Relaxed structures from a DFT study of interstitial O in amorphous In-Ga oxide (In:Ga = 1:1)

They can include metastable forms and reference structures, such as a clean host or a free molecule. Learned potentials proposed many of the starting structures, and made any amorphous part.

A periodic cell (Ga36In36O109), relaxed in r2SCAN:
181
Lattice="13.2311 0 0 0 13.2311 0 0 0 13.2311" pbc="T T T"
In 3.023 0.697 0.033
O 8.37 9.65 0.031
Ga 0.868 3.442 0.051
O 6.694 3.979 0.101
O 6.869 6.809 0.249
In 11.318 1.1 0.264
O 9.101 5.057 0.325
In 4.834 10.522 0.385
In 10.961 4.319 0.833
O 4.278 8.533 0.825
O 12.535 5.569 0.908
O 12.788 2.58 1.033
O 1.866 4.614 1.016
O 9.287 11.887 1.1
Ga 0.231 9.162 1.201
O 4.647 5.682 1.29
O 1.791 7.6 1.3
Ga 7.614 5.184 1.379
O 6.283 11.508 1.415
In 5.95 2.562 1.466
O 12.348 13.052 1.475
O 11.832 10.128 1.634
O 2.027 0.699 1.863
O 9.915 1.406 1.888
Ga 3.397 4.606 2.049
In 5.62 7.412 2.018
In 7.948 10.374 1.979
O 1.546 10.012 2.206
O 7.167 1.019 2.26
O 4.075 2.922 2.295
Ga 2.975 8.826 2.294
In 0.733 6.025 2.381
O 4.28 0.068 2.542
Ga 9.27 13.011 2.557
O 7.125 3.875 2.721
O 4.008 10.417 2.674
Ga 12.069 11.631 2.705
In 2.456 11.903 2.667
In 0.163 1.167 2.753
O 10.398 4.12 2.849
O 7.244 6.367 2.806
O 12.89 7.985 2.756
Ga 11.065 8.763 2.795
Ga 5.985 12.659 2.857
O 9.34 9.338 3.009
O 6.638 8.98 3.206
Ga 3.324 1.538 3.288
O 10.325 7.016 3.324
Ga 10.4 2.388 3.375
O 2.473 5.306 3.475
O 7.868 12.103 3.498
O 6.52 1.29 3.608
O 4.012 7.842 3.611
O 0.427 12.216 3.559
O 10.631 12.365 3.688
O 1.655 2.194 3.968
O 12.817 5.378 4.017
Ga 10.99 5.474 3.999
In 8.438 7.739 4.033
O 11.952 1.797 4.185
Ga 6.675 5 4.158
O 11.815 9.902 4.218
In 5.101 9.812 4.379
Ga 0.038 8.651 4.473
O 5.505 11.955 4.639
O 9.315 1.585 4.659
O 4.879 5.063 4.701
Ga 3.411 6.354 4.678
O 2.65 12.389 4.79
O 1.508 7.219 4.927
O 4.213 1.568 5.019
Ga 7.575 1.894 5.089
O 1.212 9.835 5.204
O 7.702 6.14 5.257
In 10.959 0.284 5.444
Ga 1.027 11.657 5.378
Ga 4.194 12.995 5.542
O 6.923 3.541 5.601
Ga 0.157 6.04 5.649
In 7.476 11.953 5.571
Ga 1.417 2.763 5.662
O 10.568 4.83 5.67
O 12.276 7.693 5.789
O 9.279 8.655 5.816
In 10.755 10.165 5.929
In 4.722 3.398 6.022
O 3.955 9.733 6.115
O 12.619 12.316 6.059
O 6.798 10.073 6.221
O 7.072 0.638 6.315
O 0.169 4.013 6.284
O 9.505 11.911 6.409
In 8.634 4.839 6.52
O 3.557 6.813 6.525
In 2.286 8.54 6.474
O 2.728 3.588 6.713
O 1.428 1.359 6.946
In 11.465 3.354 6.949
Ga 8.043 8.888 7.1
O 11.7 1.284 7.215
O 9.396 3.032 7.285
O 4.491 12.786 7.343
Ga 0.046 0.215 7.411
O 1.504 11.594 7.37
O 0.441 6.419 7.456
Ga 12.568 7.977 7.648
O 11.932 9.889 7.637
In 5.228 9.453 7.653
O 6.669 8.01 7.907
O 4.679 2.456 7.988
O 1.042 8.911 8.133
In 6.071 0.759 8.208
Ga 2.801 2.082 8.154
O 8.709 5.9 8.248
In 0.892 4.607 8.312
Ga 3.892 6.335 8.289
Ga 9.004 11.728 8.268
O 5.461 5.332 8.428
O 8.886 9.845 8.418
Ga 0.224 10.768 8.586
O 7.296 12.233 8.59
In 3.107 12.013 8.711
O 12.084 4.212 8.81
O 7.073 2.533 8.939
Ga 8.898 2.651 8.978
O 11.319 7.625 8.963
O 3.856 8.13 8.955
O 13.074 12.607 9.049
O 2.616 5.408 9.194
O 10.451 11.697 9.313
O 2.624 0.67 9.414
O 1.679 2.948 9.449
Ga 5.763 3.769 9.386
In 7.08 6.576 9.376
O 4.843 10.572 9.369
In 10.661 9.557 9.557
O 9.487 1.04 9.661
In 10.159 6.073 9.719
In 11.408 0.123 10.046
In 1.749 8.675 10.088
O 1.984 10.879 10.084
O 9.599 3.867 10.174
O 12.83 9.731 10.18
O 5.523 0.28 10.296
In 6.394 11.624 10.446
O 8.726 7.492 10.525
Ga 4.749 8.973 10.601
Ga 1.314 1.329 10.662
O 6.916 4.835 10.703
O 12.672 1.638 10.766
O 4.734 3.147 10.791
In 11.782 3.574 10.818
In 2.677 4.154 10.944
O 5.885 7.515 10.915
Ga 8.767 0.515 11.305
O 1.299 7.13 11.344
O 11.195 5.56 11.417
Ga 5.693 1.677 11.485
O 8.12 12.043 11.507
O 3.22 9.02 11.602
O 0.441 4.371 11.709
O 10.606 10.199 11.656
O 7.585 1.827 11.803
O 5.883 10.052 11.779
O 3.688 5.656 11.883
Ga 1.884 11.396 11.903
O 1.495 13.191 11.908
In 8.464 3.795 11.967
Ga 12.355 9.795 11.997
O 10.427 13.181 12.003
In 7.591 8.22 12.088
O 2.126 2.431 12.22
In 12.849 6.406 12.244
In 5.64 5.513 12.318
O 10.568 2.888 12.554
Ga 9.357 11.153 12.639
In 2.88 7.294 12.793
O 0.616 10.456 12.82
O 4.991 1.386 13.145
O 12.449 8.285 13.057
O 3.287 11.762 13.117

A periodic cell (Ga36In36O109), relaxed in HSE06:
181
Lattice="13.2311 0 0 0 13.2311 0 0 0 13.2311" pbc="T T T"
In 3.017 0.699 0.025
Ga 0.872 3.446 0.048
O 8.328 9.633 0.012
O 6.675 3.969 0.097
In 11.318 1.128 0.273
O 9.07 5.052 0.327
O 6.838 6.792 0.251
In 4.821 10.526 0.376
In 10.94 4.367 0.829
O 4.28 8.536 0.825
O 12.531 5.58 0.901
O 12.816 2.558 1.024
O 1.848 4.596 1.055
O 9.278 11.842 1.086
Ga 0.225 9.164 1.205
O 4.662 5.657 1.322
O 1.796 7.587 1.294
Ga 7.577 5.184 1.376
O 6.267 11.478 1.432
In 5.927 2.57 1.463
O 12.341 13.066 1.469
O 11.841 10.122 1.66
O 2.043 0.68 1.857
O 9.889 1.375 1.881
In 5.598 7.401 2.031
In 7.932 10.351 1.971
Ga 3.388 4.604 2.066
O 1.561 10.014 2.165
O 7.105 1.032 2.29
O 4.07 2.919 2.308
Ga 2.971 8.819 2.283
In 0.73 6.024 2.382
Ga 9.292 12.965 2.535
O 4.279 0.056 2.57
In 0.183 1.17 2.726
O 7.101 3.879 2.712
O 3.994 10.41 2.679
Ga 12.091 11.644 2.684
In 2.459 11.896 2.678
O 10.423 4.102 2.839
O 7.226 6.366 2.807
O 12.9 7.988 2.765
Ga 11.065 8.757 2.812
Ga 5.984 12.651 2.854
O 9.32 9.282 2.954
O 6.624 8.969 3.214
Ga 3.328 1.529 3.295
O 10.335 7 3.342
Ga 10.398 2.366 3.352
O 2.471 5.321 3.485
O 7.877 12.098 3.482
O 0.441 12.203 3.548
O 6.54 1.277 3.634
O 4 7.836 3.604
O 10.645 12.346 3.674
O 1.658 2.171 3.973
O 12.822 5.391 4.024
Ga 10.997 5.454 4.003
In 8.44 7.713 4.019
O 11.955 1.766 4.129
Ga 6.672 4.985 4.164
O 11.786 9.866 4.248
In 5.091 9.813 4.362
Ga 0.022 8.636 4.494
O 5.516 11.943 4.637
O 9.339 1.598 4.674
O 4.882 5.058 4.724
Ga 3.412 6.354 4.689
O 2.661 12.365 4.797
O 4.2 1.556 5.029
O 1.498 7.218 4.956
Ga 7.597 1.887 5.1
O 7.726 6.11 5.239
O 1.204 9.827 5.197
In 10.986 0.276 5.406
Ga 1.036 11.649 5.381
Ga 4.203 12.984 5.54
O 6.926 3.527 5.601
In 7.488 11.954 5.55
Ga 1.425 2.753 5.664
O 10.575 4.819 5.673
Ga 0.155 6.035 5.664
O 12.274 7.682 5.814
O 9.243 8.657 5.799
In 10.732 10.129 5.948
In 4.728 3.375 6.01
O 12.652 12.34 6.049
O 3.977 9.691 6.101
O 7.092 0.623 6.319
O 0.179 4.003 6.286
O 6.804 10.108 6.256
O 9.511 11.894 6.396
In 8.651 4.853 6.531
O 3.538 6.812 6.534
In 2.284 8.55 6.469
O 2.743 3.565 6.707
O 1.428 1.361 6.954
In 11.467 3.363 6.961
Ga 8.037 8.912 7.103
O 11.694 1.3 7.155
O 9.404 3.066 7.314
O 4.492 12.794 7.344
Ga 0.025 0.249 7.4
O 1.528 11.548 7.374
O 0.399 6.387 7.478
O 11.94 9.894 7.628
Ga 12.567 7.963 7.668
In 5.23 9.455 7.651
O 6.676 8.029 7.92
O 4.694 2.455 7.979
Ga 2.816 2.083 8.148
O 1.042 8.886 8.132
In 6.082 0.76 8.207
In 0.895 4.592 8.316
O 8.696 5.893 8.267
Ga 3.88 6.344 8.295
Ga 9.01 11.737 8.254
O 8.925 9.854 8.397
O 5.448 5.347 8.458
Ga 0.227 10.777 8.565
O 7.319 12.256 8.62
In 3.103 12.023 8.705
O 12.111 4.162 8.816
O 7.077 2.537 8.946
Ga 8.901 2.672 8.998
O 11.294 7.652 8.972
O 3.856 8.14 8.952
O 13.06 12.616 9.017
O 2.607 5.412 9.199
O 10.448 11.726 9.312
O 2.623 0.673 9.402
O 1.709 2.955 9.449
Ga 5.765 3.771 9.384
In 7.061 6.58 9.379
O 4.86 10.579 9.353
In 10.693 9.601 9.54
O 9.511 1.07 9.676
In 10.132 6.108 9.741
In 11.419 0.134 10.058
In 1.759 8.697 10.079
O 2.001 10.889 10.088
O 9.594 3.886 10.2
O 12.835 9.759 10.168
O 5.537 0.293 10.296
O 8.687 7.458 10.548
In 6.395 11.645 10.451
Ga 4.754 9.001 10.594
Ga 1.324 1.349 10.656
O 12.684 1.656 10.737
O 6.899 4.845 10.716
O 4.737 3.153 10.788
In 11.785 3.589 10.825
In 2.685 4.16 10.941
O 5.879 7.541 10.915
Ga 8.783 0.523 11.306
O 1.289 7.168 11.341
O 11.222 5.585 11.389
Ga 5.697 1.685 11.487
O 8.13 12.054 11.507
O 3.224 9.02 11.589
O 10.606 10.199 11.649
O 0.446 4.383 11.716
O 7.593 1.831 11.801
O 5.855 10.096 11.773
O 3.668 5.649 11.929
Ga 1.88 11.412 11.9
O 1.513 13.21 11.896
In 8.445 3.802 11.969
Ga 12.36 9.802 11.988
O 10.448 13.227 12.002
In 7.573 8.182 12.1
O 2.131 2.444 12.214
In 12.86 6.415 12.243
In 5.621 5.498 12.323
O 10.594 2.925 12.574
Ga 9.328 11.115 12.626
In 2.867 7.319 12.776
O 0.603 10.483 12.806
O 12.464 8.298 13.048
O 4.976 1.397 13.138
O 3.293 11.771 13.1

A periodic cell (Ga36In36O109, charge -1, net moment 1 μB), relaxed in r2SCAN:
181
Lattice="13.2311 0 0 0 13.2311 0 0 0 13.2311" pbc="T T T"
In 3.05 0.705 0.045
Ga 0.889 3.442 0.048
O 8.315 9.632 0.041
In 11.343 1.117 0.234
O 6.737 3.893 0.203
O 9.135 5.059 0.347
O 6.867 6.751 0.257
In 4.813 10.534 0.423
O 4.283 8.525 0.834
In 10.995 4.295 0.856
O 12.557 5.57 0.905
O 12.797 2.605 1.028
O 1.898 4.594 1.022
O 9.33 11.851 1.088
Ga 0.206 9.18 1.202
O 4.631 5.678 1.279
O 1.797 7.582 1.297
Ga 7.659 5.135 1.427
O 12.392 13.068 1.416
O 6.245 11.44 1.507
In 6.107 2.402 1.636
O 11.81 10.137 1.636
O 7.349 0.69 1.757
O 2.024 0.725 1.857
O 9.974 1.481 1.851
In 5.623 7.402 2.024
In 7.948 10.392 2.013
Ga 3.426 4.562 2.062
O 1.533 10.003 2.194
O 4.15 2.907 2.31
Ga 2.96 8.808 2.304
In 0.757 6.017 2.38
Ga 9.125 13.122 2.429
O 4.275 0.05 2.541
Ga 12.002 11.687 2.649
In 2.449 11.906 2.633
O 12.88 7.99 2.75
O 3.968 10.391 2.695
In 0.156 1.174 2.752
O 7.251 3.847 2.8
O 7.229 6.343 2.817
Ga 11.054 8.772 2.804
Ga 6.065 12.782 2.843
O 10.421 4.139 2.864
O 9.325 9.318 3.003
O 6.637 8.95 3.241
Ga 3.333 1.537 3.272
O 10.322 7.021 3.341
Ga 10.394 2.403 3.385
O 2.488 5.282 3.478
O 7.875 12.102 3.525
O 0.392 12.216 3.525
O 6.401 1.347 3.633
O 4.011 7.82 3.606
O 10.57 12.454 3.59
O 1.652 2.211 3.947
O 12.824 5.387 4.01
Ga 10.996 5.487 4.016
In 8.425 7.732 4.043
O 11.951 1.811 4.193
Ga 6.693 4.985 4.19
O 11.787 9.903 4.228
In 5.11 9.854 4.368
Ga 0.017 8.655 4.466
O 5.497 11.979 4.644
O 9.281 1.632 4.657
O 4.886 5.055 4.703
Ga 3.419 6.345 4.677
O 2.622 12.38 4.772
O 1.515 7.213 4.918
Ga 7.499 1.885 5.023
O 4.131 1.572 5.051
O 1.196 9.829 5.197
O 7.714 6.136 5.276
Ga 0.993 11.653 5.335
In 10.916 0.276 5.397
Ga 4.17 12.986 5.528
Ga 1.425 2.757 5.648
O 6.91 3.542 5.638
Ga 0.167 6.037 5.643
In 7.458 11.975 5.577
O 10.576 4.842 5.686
O 12.279 7.682 5.783
O 9.27 8.656 5.823
In 10.74 10.171 5.941
In 4.72 3.388 6.027
O 12.587 12.302 6.027
O 3.953 9.728 6.107
O 6.79 10.089 6.237
O 7.096 0.656 6.338
O 0.173 4.012 6.265
O 9.498 11.912 6.412
In 8.633 4.82 6.534
O 3.557 6.807 6.532
In 2.284 8.539 6.461
O 2.718 3.59 6.719
O 1.408 1.361 6.941
In 11.475 3.336 6.932
Ga 8.028 8.897 7.098
O 11.683 1.263 7.186
O 9.42 3.041 7.308
O 4.47 12.807 7.338
Ga 0.027 0.198 7.379
O 1.479 11.594 7.354
O 0.442 6.414 7.452
Ga 12.566 7.971 7.641
O 11.926 9.882 7.635
In 5.219 9.449 7.654
O 6.66 8.002 7.897
O 4.669 2.468 8.004
Ga 2.798 2.072 8.146
O 1.04 8.909 8.128
In 6.066 0.781 8.205
In 0.908 4.593 8.288
O 8.677 5.88 8.268
Ga 3.887 6.349 8.304
Ga 8.994 11.739 8.273
O 8.873 9.852 8.417
O 5.455 5.352 8.482
Ga 0.212 10.763 8.581
O 7.289 12.25 8.602
In 3.088 12.008 8.693
O 12.106 4.184 8.795
O 7.072 2.567 8.931
O 11.302 7.618 8.939
Ga 8.898 2.66 8.99
O 3.838 8.144 8.962
O 13.06 12.604 9.028
O 2.602 5.423 9.194
O 10.445 11.693 9.315
O 2.615 0.664 9.401
Ga 5.779 3.791 9.432
In 7.069 6.596 9.405
O 4.833 10.593 9.353
O 1.697 2.952 9.451
O 9.483 1.036 9.643
In 10.644 9.547 9.552
In 10.153 6.063 9.71
In 11.407 0.134 10.025
In 1.766 8.673 10.08
O 1.972 10.882 10.088
O 9.605 3.873 10.185
O 12.812 9.725 10.173
O 5.523 0.322 10.302
O 8.751 7.488 10.533
In 6.374 11.664 10.455
Ga 4.753 9.036 10.624
Ga 1.329 1.337 10.662
O 12.686 1.64 10.764
O 4.754 3.174 10.844
In 11.802 3.583 10.808
O 6.92 4.854 10.768
In 2.677 4.175 10.944
O 5.921 7.616 10.901
Ga 8.778 0.512 11.301
O 11.226 5.574 11.389
O 1.315 7.139 11.352
Ga 5.708 1.687 11.534
O 8.124 12.044 11.502
O 3.211 9.04 11.611
O 0.463 4.381 11.709
O 10.576 10.171 11.655
O 7.607 1.84 11.768
O 3.726 5.688 11.839
O 5.811 10.157 11.8
Ga 1.875 11.398 11.917
O 1.532 13.201 11.901
In 8.486 3.793 11.997
Ga 12.336 9.797 11.987
O 10.446 13.207 11.979
In 7.614 8.151 12.12
O 2.14 2.438 12.213
In 12.864 6.414 12.248
In 5.62 5.376 12.43
O 10.597 2.91 12.536
Ga 9.316 11.112 12.638
In 2.91 7.299 12.795
O 0.579 10.484 12.816
O 12.445 8.292 13.054
O 5.007 1.38 13.181
O 3.227 11.749 13.199

A periodic cell (Ga36In36O109, charge -1, net moment 1 μB), relaxed in HSE06:
181
Lattice="13.2311 0 0 0 13.2311 0 0 0 13.2311" pbc="T T T"
In 3.049 0.712 0.046
Ga 0.898 3.445 0.047
O 8.233 9.616 0.011
O 3.183 11.753 0.025
In 11.341 1.146 0.242
O 6.742 3.853 0.213
O 6.835 6.701 0.26
O 9.117 5.06 0.353
In 4.783 10.55 0.446
O 4.291 8.523 0.84
In 10.991 4.339 0.853
O 12.562 5.585 0.894
O 12.814 2.596 1.018
O 1.886 4.564 1.068
O 9.294 11.81 1.069
Ga 0.185 9.195 1.203
O 4.657 5.627 1.318
O 1.816 7.549 1.298
Ga 7.635 5.125 1.43
O 12.388 13.087 1.406
O 6.22 11.406 1.552
O 7.331 0.668 1.739
In 6.098 2.389 1.657
O 11.807 10.136 1.661
O 9.947 1.449 1.839
O 2.037 0.72 1.856
In 5.599 7.382 2.041
In 7.923 10.366 2.008
Ga 3.42 4.546 2.093
O 1.544 9.992 2.148
O 4.151 2.892 2.33
Ga 2.953 8.789 2.299
In 0.76 6.011 2.381
Ga 9.125 13.08 2.412
O 4.271 0.036 2.562
Ga 12.014 11.705 2.624
In 2.446 11.896 2.622
In 0.174 1.179 2.727
O 3.943 10.375 2.713
O 7.236 3.846 2.799
O 7.214 6.337 2.818
O 12.883 7.995 2.752
Ga 11.05 8.761 2.818
O 10.447 4.119 2.852
O 9.297 9.237 2.912
Ga 6.056 12.766 2.861
Ga 3.332 1.52 3.282
O 6.621 8.931 3.261
Ga 10.389 2.379 3.359
O 10.331 7.003 3.369
O 2.487 5.284 3.498
O 7.881 12.083 3.523
O 0.402 12.2 3.503
O 6.444 1.322 3.611
O 3.999 7.799 3.598
O 10.574 12.439 3.571
O 1.652 2.189 3.955
O 12.831 5.398 4.013
Ga 11.003 5.463 4.022
In 8.424 7.704 4.029
O 11.951 1.779 4.136
Ga 6.689 4.969 4.199
O 11.749 9.865 4.255
In 5.101 9.854 4.359
Ga 13.228 8.64 4.481
O 9.297 1.635 4.659
O 4.89 5.046 4.729
Ga 3.421 6.34 4.693
O 5.498 11.968 4.652
O 2.625 12.365 4.768
O 1.506 7.213 4.94
Ga 7.511 1.873 5.016
O 4.127 1.558 5.054
O 1.182 9.822 5.189
O 7.736 6.106 5.261
Ga 0.999 11.645 5.325
In 10.936 0.269 5.359
Ga 4.168 12.977 5.531
Ga 1.428 2.75 5.649
O 6.91 3.522 5.631
In 7.463 11.977 5.57
O 10.579 4.825 5.689
Ga 0.167 6.033 5.654
O 12.278 7.67 5.804
O 9.228 8.673 5.794
In 4.721 3.362 6.016
In 10.714 10.146 5.958
O 12.618 12.325 6.01
O 3.972 9.683 6.096
O 7.099 0.648 6.331
O 0.178 4.003 6.265
O 6.785 10.129 6.274
O 9.503 11.903 6.404
In 8.644 4.826 6.545
O 3.535 6.803 6.543
In 2.278 8.548 6.455
O 2.726 3.574 6.714
O 1.407 1.363 6.946
In 11.476 3.344 6.944
O 11.678 1.279 7.123
Ga 8.017 8.928 7.093
O 9.428 3.07 7.334
O 4.46 12.821 7.343
Ga 0.009 0.228 7.362
O 1.499 11.549 7.361
O 0.407 6.384 7.468
O 11.929 9.884 7.622
Ga 12.567 7.958 7.657
In 5.213 9.436 7.659
O 6.669 8.01 7.886
O 4.678 2.47 7.991
Ga 2.811 2.072 8.139
O 1.036 8.886 8.128
In 6.069 0.799 8.196
In 0.916 4.58 8.285
O 8.663 5.863 8.288
Ga 3.877 6.363 8.316
Ga 8.999 11.752 8.266
O 8.903 9.862 8.396
O 5.448 5.383 8.535
Ga 0.205 10.768 8.558
O 7.311 12.29 8.625
In 3.079 12.015 8.693
O 12.132 4.146 8.801
O 7.076 2.589 8.938
O 11.279 7.639 8.937
Ga 8.902 2.678 9.008
O 3.833 8.157 8.963
O 13.043 12.611 8.991
O 2.592 5.432 9.2
O 4.85 10.61 9.326
O 10.442 11.716 9.319
O 2.611 0.667 9.388
In 7.062 6.624 9.412
O 1.729 2.962 9.451
Ga 5.805 3.821 9.46
In 10.666 9.581 9.535
O 9.51 1.062 9.65
In 10.149 6.073 9.712
In 11.422 0.143 10.034
In 1.8 8.691 10.063
O 1.993 10.889 10.109
O 9.608 3.885 10.209
O 12.802 9.761 10.158
O 5.533 0.364 10.292
In 6.368 11.716 10.453
O 8.754 7.435 10.556
Ga 4.771 9.113 10.643
Ga 1.348 1.36 10.658
O 12.705 1.655 10.737
In 11.817 3.595 10.815
O 6.914 4.884 10.804
O 4.775 3.203 10.865
In 2.677 4.193 10.943
O 5.977 7.736 10.881
Ga 8.8 0.519 11.295
O 1.311 7.181 11.348
O 11.265 5.592 11.356
Ga 5.72 1.703 11.543
O 8.136 12.057 11.49
O 3.22 9.039 11.605
O 0.48 4.395 11.717
O 10.557 10.155 11.652
O 7.624 1.846 11.76
O 5.71 10.306 11.81
O 3.716 5.688 11.88
Ga 1.864 11.414 11.932
O 1.571 13.222 11.888
O 10.472 0.026 11.973
In 8.485 3.8 12.002
Ga 12.329 9.807 11.972
O 2.151 2.455 12.209
In 12.881 6.428 12.243
In 7.657 8.05 12.152
In 5.588 5.301 12.473
O 10.622 2.949 12.553
Ga 9.266 11.066 12.623
In 2.904 7.328 12.78
O 0.54 10.527 12.807
O 12.46 8.307 13.042
O 4.999 1.383 13.178

A periodic cell (Ga36In36O109, charge -2), relaxed in r2SCAN:
181
Lattice="13.2311 0 0 0 13.2311 0 0 0 13.2311" pbc="T T T"
Ga 0.859 3.423 0.049
In 3.025 0.72 0.102
O 6.694 3.847 0.117
O 3.174 11.769 0.055
O 6.863 6.719 0.174
In 11.142 1.083 0.396
O 9.089 5.028 0.354
In 4.843 10.624 0.444
In 10.989 4.324 0.811
O 12.591 5.543 0.834
O 4.326 8.598 0.834
O 1.904 4.636 0.918
O 12.779 2.548 1.006
O 4.554 5.778 1.159
Ga 0.282 9.113 1.171
O 9.304 11.872 1.161
O 1.823 7.628 1.264
Ga 7.567 5.167 1.369
O 6.288 11.668 1.418
O 12.255 13.058 1.548
In 5.95 2.44 1.602
O 11.88 10.067 1.602
O 1.932 0.75 1.883
O 9.749 1.369 2.004
Ga 3.41 4.628 2.001
In 5.635 7.435 2.004
In 7.909 10.375 1.982
O 3.995 2.917 2.234
O 1.552 10.003 2.221
In 0.746 6.014 2.333
Ga 3.012 8.859 2.289
O 4.211 0.105 2.521
In 2.437 11.923 2.641
O 6.9 3.971 2.677
O 12.938 7.927 2.722
O 4.022 10.462 2.694
Ga 12.101 11.548 2.694
In 0.036 1.208 2.795
O 10.68 4.057 2.796
O 7.253 6.401 2.772
Ga 11.097 8.676 2.755
O 9.336 9.145 2.765
Ga 9.314 12.93 2.812
Ga 5.962 12.749 2.912
O 6.718 1.234 3.145
O 6.629 9.009 3.197
Ga 3.21 1.565 3.26
O 2.479 5.348 3.399
O 10.405 6.936 3.372
Ga 10.123 2.435 3.526
O 7.826 11.931 3.487
O 4.02 7.868 3.59
O 0.428 12.192 3.554
O 10.701 12.099 3.78
O 1.54 2.205 3.984
O 12.914 5.344 4.016
Ga 11.074 5.375 4.023
In 8.498 7.67 4
O 11.757 1.774 4.238
Ga 6.635 4.982 4.222
O 11.849 9.778 4.177
In 5.149 9.896 4.395
O 9.105 0.757 4.544
Ga 0.081 8.583 4.456
O 8.862 3.283 4.556
O 4.809 5.128 4.656
Ga 3.392 6.394 4.65
O 5.49 12.048 4.654
Ga 7.557 1.948 4.814
O 2.638 12.368 4.796
O 1.538 7.204 4.948
O 4.085 1.605 4.977
O 7.729 6.109 5.248
O 1.206 9.8 5.229
Ga 1.026 11.622 5.358
In 10.931 0.225 5.488
Ga 4.159 13.051 5.542
O 6.655 3.509 5.595
In 7.547 12.118 5.562
Ga 1.415 2.708 5.706
Ga 0.153 6.005 5.665
O 9.286 8.761 5.715
O 10.789 4.958 5.803
O 12.314 7.654 5.781
In 10.816 10.236 5.859
In 4.648 3.416 6.009
O 3.974 9.734 6.115
O 12.607 12.237 6.066
O 6.924 0.772 6.188
O 6.796 10.202 6.219
O 0.192 3.967 6.327
In 8.725 4.643 6.314
O 3.566 6.817 6.541
In 2.305 8.535 6.504
O 9.523 11.869 6.498
O 2.707 3.562 6.744
O 1.455 1.301 6.974
In 11.51 3.297 6.954
Ga 8.047 8.982 6.995
O 11.765 1.222 7.245
O 9.479 2.912 7.278
Ga 0.083 0.127 7.429
O 1.475 11.574 7.393
O 4.41 12.902 7.356
O 0.475 6.404 7.461
Ga 12.572 7.955 7.626
In 5.26 9.407 7.642
O 11.898 9.84 7.623
O 6.722 7.963 7.733
In 6.077 0.823 8.144
O 4.663 2.512 8.068
Ga 2.818 2.045 8.192
O 8.712 5.669 8.171
O 1.04 8.902 8.164
In 0.894 4.592 8.327
Ga 3.898 6.353 8.312
Ga 9.006 11.685 8.326
O 5.469 5.377 8.495
O 8.813 9.808 8.451
Ga 0.153 10.7 8.583
O 7.318 12.309 8.58
In 3.096 11.982 8.719
O 12.061 4.236 8.83
O 7.098 2.552 8.94
O 11.342 7.555 8.932
O 3.87 8.15 8.949
Ga 8.924 2.608 8.957
O 13.051 12.523 9.066
O 2.617 5.396 9.181
In 7.173 6.59 9.27
O 4.853 10.608 9.294
O 2.603 0.637 9.446
Ga 5.78 3.781 9.38
O 10.435 11.596 9.402
O 1.698 2.939 9.467
O 9.505 0.981 9.643
In 10.244 5.904 9.564
In 10.567 9.417 9.605
In 11.411 0.057 10.067
In 1.77 8.666 10.124
O 9.637 3.776 10.186
O 12.781 9.688 10.195
O 2.015 10.864 10.157
O 5.519 0.363 10.274
O 8.908 7.472 10.429
In 6.368 11.708 10.421
Ga 4.791 9.065 10.619
Ga 1.327 1.329 10.689
O 12.685 1.608 10.695
O 6.997 4.884 10.709
In 11.787 3.511 10.835
O 6.095 7.749 10.763
O 4.815 3.223 10.881
In 2.672 4.182 10.953
Ga 8.784 0.486 11.291
O 11.191 5.514 11.388
O 1.349 7.082 11.351
Ga 5.729 1.697 11.527
O 8.118 12.031 11.502
O 3.255 8.953 11.604
O 0.45 4.325 11.676
O 3.78 5.736 11.704
O 10.538 10.115 11.726
O 7.621 1.805 11.796
O 5.687 10.3 11.781
In 8.485 3.775 11.973
Ga 12.314 9.774 12.013
Ga 1.865 11.413 11.955
O 1.5 13.209 11.951
O 10.433 13.178 12.027
In 7.772 8.06 12.058
O 2.161 2.435 12.223
In 12.86 6.383 12.173
In 5.643 5.338 12.311
O 10.544 2.858 12.58
Ga 9.304 11.133 12.689
In 2.974 7.247 12.821
O 0.587 10.443 12.819
O 12.464 8.242 13.03
O 5.035 1.335 13.187
O 8.192 9.664 13.205
